Relaxed point defects in Hf2NbC2 (C2/c)

Each is one defect in a periodic cell, named by the atoms that it adds and removes. Nearby atoms may have rearranged, and its site needn't be the most stable one. Unless it was free, the lattice is the bulk crystal's, which may come from another functional.

Sr in place of one Hf atom (C24Hf23Nb12Sr), relaxed in PBEsol:
60
Lattice="-3.44 0 10.4782 -10.0015 -4.8653 5.2423 20.0029 0 -10.4846" pbc="T T T"
C 15.016 -0.827 -7.864
Hf 13.184 -0.726 -6.555
C 11.34 -0.829 -5.223
C 16.86 -0.831 -5.237
Hf 12.457 -2.404 -3.995
Sr 9.571 -3.708 -3.933
Nb 15.098 -0.618 -3.919
Nb 9.571 -0.519 -3.933
C 7.803 -0.829 -2.642
C 13.305 -0.815 -2.628
C 7.6 -4.059 -2.54
Nb 5.899 -4.282 -1.274
Hf 3.209 -2.466 -1.319
Hf 11.448 -0.781 -1.329
Hf 5.959 -0.726 -1.31
Hf 8.603 -2.446 -1.213
C 4.15 -4.062 0.02
C 4.127 -0.827 -0.001
C 9.623 -0.82 0.003
C 15.097 -0.831 -0.042
Hf 7.851 -4.169 1.307
Hf 2.333 -4.125 1.322
Hf 5.121 -2.423 1.292
Hf 10.582 -2.423 1.321
Hf -0.43 -2.349 1.31
Nb 2.337 -0.61 1.288
Nb 7.851 -0.609 1.307
Nb 13.366 -0.61 1.325
C 6.017 -4.062 2.639
C 0.487 -4.033 2.634
C 6.08 -0.82 2.61
C 0.606 -0.831 2.656
Hf 7.1 -2.446 3.826
Nb -6.759 -4.282 3.894
Nb -1.297 -4.253 3.933
Nb 4.222 -4.287 3.93
Hf -4.069 -2.466 3.938
Hf 4.254 -0.781 3.942
Hf -1.308 -0.735 3.911
Hf 1.458 -2.481 3.963
C -8.46 -4.059 5.16
C -3.071 -4.054 5.234
C 2.449 -4.075 5.237
C 2.398 -0.815 5.242
Hf 0.594 -4.156 6.541
Hf -2.15 -2.426 6.549
Nb 0.605 -0.618 6.533
Hf -4.894 -4.156 6.557
Hf 3.246 -2.404 6.608
C -6.749 -4.075 7.86
C -1.229 -4.054 7.864
C -1.157 -0.831 7.85
Hf -5.758 -2.481 9.135
Nb -8.522 -4.287 9.167
Nb -3.003 -4.253 9.165
Hf -2.992 -0.735 9.186
C -10.317 -4.062 10.459
C -4.787 -4.033 10.464
Hf -6.633 -4.125 11.775
C -8.45 -4.062 13.077
